Relaxed point defects in AgGaSeS (Cc)

Each is one defect in a periodic cell, named by the atoms that it adds and removes. Nearby atoms may have rearranged, and its site needn't be the most stable one. Unless it was free, the lattice is the bulk crystal's, which may come from another functional.

P in place of one S atom (Ag12Ga12PS11Se12, charge +1), relaxed in r2SCAN:
48
Lattice="-4.079 8.3378 5.3275 8.3939 -4.1689 5.3406 8.3153 8.3378 0.0087" pbc="T T T"
Se 4.432 3.152 1.107
Se 8.511 7.228 1.415
Ga 6.365 3.268 2.566
Ga 2.201 7.286 2.586
Ag 6.229 7.25 2.737
Ga 10.524 7.318 2.717
Ag 2.677 2.83 2.966
Ga 6.659 11.56 3.174
Se 6.45 1.177 3.693
Se 2.326 5.262 3.917
S 6.209 5.054 3.995
S 2.057 9.11 4.01
S 10.253 0.76 4.088
Se 10.743 5.344 4.071
S 10.315 9.13 4.117
Se 6.422 9.474 4.215
S 6.291 13.505 4.196
Ag 4.262 1.259 5.127
Ag 12.478 1.392 5.142
Ga 8.263 0.986 5.264
Ga 4.332 5.165 5.299
Ga 12.814 5.174 5.289
Ag 8.358 5.355 5.307
Ga 0.156 9.354 5.31
Ag 8.475 -2.988 5.402
Ga 4.367 13.564 5.433
Ag 0.191 5.395 5.465
Ga 8.464 9.304 5.469
Ag 4.046 9.59 5.466
P 7.57 -0.999 6.388
Se 13.491 7.304 6.424
Se 8.606 3 6.565
S 4.219 3.284 6.623
Se 4.439 7.171 6.607
S 12.532 3.376 6.703
S -0.004 7.561 6.737
Se 8.632 11.344 6.705
S 8.295 7.427 6.754
S 4.268 11.723 6.761
Ag 6.354 2.951 7.923
Ag 2.149 6.973 7.89
Ga 6.377 7.285 8.03
Ga 10.683 11.428 7.95
Ag 6.402 11.29 8.172
Ag 10.227 7.159 8.298
Se 6.566 5.247 9.294
Se 10.836 9.447 9.303
S 10.578 13.253 9.306

P in place of one S atom (Ag24Ga24PS23Se24, charge -1), relaxed in r2SCAN:
96
Lattice="0.1573 -8.3378 10.6637 0.1573 8.3378 10.6637 -12.5515 0 -5.3449" pbc="T T T"
Ga -10.337 -1.001 -2.675
S -10.465 0.81 -1.277
Ga -12.393 1.005 -0.029
Ga -4.037 1.014 -0.001
Ag -8.284 1.209 -0.01
Se -8.062 -1.14 1.296
Se -12.234 3.032 1.284
S -8.362 3.334 1.345
S -4.19 -0.855 1.355
Ag -10.376 -1.171 2.637
Ga -10.247 3.161 2.645
Ga -10.228 -5.161 2.662
Ag -2.015 -1.154 2.693
Ga -6.071 -1.019 2.657
Ag -6.207 2.95 2.651
S -10.39 -3.296 3.963
S -2.077 -3.321 4.01
Se -5.959 -3.033 3.973
S -6.246 0.829 4.021
Se -10.114 1.145 3.958
Se -1.839 1.143 3.999
S -10.397 5.011 4.01
Ga -3.96 -3.164 5.323
Ag -8.272 -3.008 5.321
Ag 0.079 -2.981 5.344
Ga -8.128 0.997 5.325
Ag -4.1 1.195 5.345
Ga -12.28 5.18 5.324
Ga -3.964 5.173 5.323
Ag -8.235 5.365 5.324
Ga -12.248 -3.268 5.373
Se -3.849 -1.15 6.632
Se -12.14 -1.142 6.591
Se -7.997 3.022 6.635
Se -12.154 7.217 6.597
Se -8.002 -5.313 6.658
P -12.338 -5.116 6.676
S -4.101 -5.013 6.684
S -8.291 -0.855 6.671
S 0.019 -0.845 6.68
S -4.127 3.324 6.693
S -8.297 7.497 6.676
Ag -10.34 -5.383 7.986
Ag -1.947 -5.327 8.047
Ga -5.99 -5.176 7.984
Ag -6.137 -1.218 7.985
Ga -10.19 -1.012 7.979
Ga -1.858 -1.018 7.996
Ag -10.286 2.966 8.002
Ag -1.959 2.973 7.992
Ga -6.003 3.158 7.992
Ag -6.145 7.136 7.991
S -2.023 -7.512 9.319
Se -5.859 -7.204 9.28
Se -10.014 -3.021 9.3
Se -1.69 -3.003 9.311
S -2.01 0.849 9.346
Se -5.868 1.132 9.289
S -6.158 5.01 9.348
Se -10.035 5.305 9.289
Se -1.719 5.301 9.3
S -6.135 -3.33 9.359
S -10.317 0.838 9.352
Ag 0.112 -7.079 10.647
Ga -8.029 -3.142 10.653
Ag -3.952 -3.022 10.684
Ga -12.198 1.012 10.656
Ga -3.88 1.004 10.661
Ag -8.155 1.186 10.654
Ag 0.147 1.177 10.681
Ga -8.043 5.18 10.652
Ag -3.998 5.358 10.665
Se -3.767 -5.339 12.002
Se -7.91 -1.13 11.975
S -4.028 -0.849 12.019
Se -12.069 3.026 11.964
Se -3.762 3.024 11.974
S -8.196 3.324 11.993
S 0.114 3.319 12.014
Ga -1.673 -5.184 13.27
Ag -10.223 -1.195 13.311
Ag -1.839 -1.245 13.323
Ga -5.913 -1.004 13.327
Ag -6.055 2.97 13.332
Ga -1.765 3.158 13.329
Se -5.799 -3.033 14.623
Se -9.932 1.136 14.596
Se -1.63 1.131 14.622
S -1.953 -3.347 14.69
S -6.07 0.846 14.69
Ag 0.215 -2.979 15.946
Ga -7.971 1.019 15.986
Ag -3.904 1.194 15.998
Se -3.707 -1.146 17.296
S 0.172 -0.853 17.338
Ga -1.717 -1.02 18.647

P in place of one S atom (Ag24Ga24PS23Se24, atomic moments summing to 0.6 μB), relaxed in r2SCAN:
96
Lattice="0.1573 -8.3378 10.6637 0.1573 8.3378 10.6637 -12.5515 0 -5.3449" pbc="T T T"
Ga -10.308 -1.014 -2.665
S -10.48 0.839 -1.307
Ga -12.388 1.013 -0.014
Ga -4.031 1.027 0.031
Ag -8.308 1.198 -0.016
Se -8.064 -1.134 1.289
Se -12.234 3.041 1.291
S -8.364 3.325 1.342
S -4.196 -0.844 1.362
Ga -10.237 -5.155 2.646
Ag -10.361 -1.164 2.628
Ag -2.041 -1.171 2.698
Ga -6.081 -1.013 2.665
Ag -6.217 2.975 2.67
Ga -10.247 3.159 2.653
S -10.388 -3.295 3.966
S -2.084 -3.327 4.02
Se -5.958 -3.034 3.972
S -6.248 0.842 4.019
Se -10.118 1.145 3.966
Se -1.835 1.147 4.006
S -10.397 5.012 4.012
Ga -12.269 -3.2 5.318
Ga -3.964 -3.161 5.332
Ag -8.26 -2.981 5.313
Ag 0.071 -2.966 5.334
Ga -8.128 1.007 5.329
Ag -4.112 1.204 5.349
Ga -12.277 5.169 5.323
Ga -3.961 5.193 5.343
Ag -8.239 5.365 5.322
Ag -12.341 -7.138 5.392
Se -7.996 -5.313 6.644
Se -12.168 -1.131 6.588
Se -3.854 -1.142 6.636
Se -7.999 3.03 6.635
Se -12.149 7.181 6.641
S -4.119 -5.019 6.683
S -8.295 -0.85 6.679
S 0.026 -0.839 6.684
S -4.125 3.338 6.694
S -8.279 7.493 6.679
Ag -10.347 -5.373 7.936
Ag -1.968 -5.361 8.008
Ga -5.997 -5.182 7.993
Ag -6.137 -1.207 7.991
Ga -10.201 -1.011 7.953
Ga -1.857 -1.013 7.992
Ag -10.281 2.958 8
Ag -1.964 2.976 7.997
Ga -6.006 3.159 7.995
Ag -6.127 7.14 7.998
Se -5.852 -7.198 9.303
Se -10.065 -3.057 9.26
Se -1.72 -3.02 9.294
S -10.322 0.819 9.347
S -2.012 0.845 9.347
Se -5.877 1.134 9.294
S -6.156 5.012 9.349
Se -10.034 5.303 9.3
Se -1.717 5.311 9.308
S -1.961 -7.474 9.402
S -6.164 -3.331 9.35
Ga -8.055 -3.17 10.64
Ag -8.163 1.197 10.644
Ag -3.996 -2.994 10.662
Ga -12.205 1.01 10.652
Ga -3.887 1.007 10.66
Ag 0.141 1.21 10.656
Ga -8.037 5.179 10.654
Ag -4.004 5.37 10.665
Se -7.927 -1.145 11.949
Se -3.771 -5.302 11.999
P 0.163 -5.077 12.006
S -4.05 -0.85 12.01
Se -12.077 3.029 11.954
Se -3.76 3.03 11.965
S -8.197 3.321 11.999
S 0.115 3.322 12.026
Ga -1.733 -5.168 13.325
Ag -10.202 -1.197 13.32
Ag -1.88 -1.21 13.319
Ga -5.927 -1.013 13.321
Ag -6.045 2.969 13.323
Ga -1.772 3.157 13.331
Se -5.799 -3.023 14.638
Se -9.938 1.145 14.608
Se -1.641 1.13 14.63
S -1.939 -3.317 14.702
S -6.083 0.841 14.678
Ag 0.216 -2.955 16
Ga -7.96 1.009 15.989
Ag -3.924 1.197 15.986
Se -3.677 -1.119 17.323
S 0.19 -0.838 17.363
Ga -1.683 -0.994 18.684
